Relaxed point defects in TaMoC (C2/m)

Each is one defect in a periodic cell, named by the atoms that it adds and removes. Nearby atoms may have rearranged, and its site needn't be the most stable one. Unless it was free, the lattice is the bulk crystal's, which may come from another functional.

One interstitial Si atom (C24Mo24SiTa24), relaxed in r2SCAN with the lattice free:
73
Lattice="2.5797 -9.3009 -4.7434 -2.5797 -9.3009 4.7434 -10.8943 0 0.0268" pbc="T T T"
Mo 0.609 -10.853 -3.823
Mo -4.829 -9.299 -3.838
Mo 0.609 -7.745 -3.823
C -6.287 -10.875 -3.608
C -6.287 -7.723 -3.608
Ta -7.783 -9.299 -3.468
C -0.835 -9.299 -3.531
Ta -2.352 -10.846 -3.346
Ta -2.352 -7.753 -3.346
Ta -5.846 -11.02 -1.52
Ta -5.846 -7.578 -1.52
Ta -0.556 -15.507 -1.418
Ta -5.997 -13.983 -1.405
Ta -0.556 -12.409 -1.414
Ta -0.561 -9.299 -1.409
Ta -0.556 -6.19 -1.414
Ta -5.997 -4.615 -1.405
Ta -0.556 -3.091 -1.418
C -7.534 -15.495 -1.209
C -2.063 -13.969 -1.218
C -7.496 -12.428 -1.207
C -2.065 -10.846 -1.212
C -2.065 -7.752 -1.212
C -7.496 -6.17 -1.207
C -2.063 -4.629 -1.218
C -7.534 -3.104 -1.209
Si -7.457 -9.299 -1.076
Mo -3.519 -15.504 -0.936
Mo -8.968 -13.962 -0.935
Mo -3.503 -12.418 -0.933
Mo -9.041 -10.966 -0.901
Mo -3.545 -9.299 -0.915
Mo -9.041 -7.632 -0.901
Mo -3.503 -6.18 -0.933
Mo -8.968 -4.637 -0.935
Mo -3.519 -3.095 -0.936
C -5.697 -9.299 -0.113
Mo -7.393 -15.48 0.914
Mo -1.967 -13.954 0.913
Mo -7.412 -12.421 0.938
Mo -1.964 -10.853 0.924
Mo -1.964 -7.745 0.924
Mo -7.412 -6.177 0.938
Mo -1.967 -4.644 0.913
Mo -7.393 -3.118 0.914
C -3.421 -15.499 1.192
C -8.863 -13.948 1.192
C -3.414 -12.407 1.198
C -8.882 -10.861 1.239
Mo -7.461 -9.299 1.24
C -3.33 -9.299 1.24
C -8.882 -7.737 1.239
C -3.414 -6.191 1.198
C -8.863 -4.65 1.192
C -3.421 -3.099 1.192
Ta -10.385 -15.495 1.402
Ta -4.935 -13.944 1.392
Ta -10.382 -12.406 1.402
Ta -4.92 -10.829 1.374
Ta -10.394 -9.299 1.406
Ta -4.92 -7.769 1.374
Ta -10.382 -6.192 1.402
Ta -4.935 -4.654 1.392
Ta -10.385 -3.104 1.402
Ta -8.609 -10.864 3.377
Ta -3.144 -9.299 3.357
Ta -8.609 -7.735 3.377
C -4.657 -10.853 3.533
C -10.119 -9.299 3.54
C -4.657 -7.746 3.533
Mo -11.554 -10.857 3.784
Mo -6.092 -9.299 3.821
Mo -11.554 -7.742 3.784
